Relaxed crystal structures

CuIn3Se5 (Fdd2), relaxed in r2SCAN:
{"group": "Fdd2", "cell": {"a": 41.014, "b": 8.217, "c": 11.661}, "sites": [["Cu", "16b", 0.0993, 0.0128, 0.5], ["In", "8a", 0, 0, -0.0012], ["In", "8a", 0, 0, 0.5084], ["In", "16b", 0.0524, 0.2402, 0.7467], ["In", "16b", 0.1027, -0.0032, -0.0039], ["Se", "16b", 0.0507, 0.0192, 0.1338], ["Se", "16b", 0.0035, 0.7481, 0.8631], ["Se", "16b", 0.0531, 0.478, 0.1262], ["Se", "16b", 0.0955, 0.2401, 0.3714], ["Se", "16b", 0.1466, 0.0193, 0.6268]]}
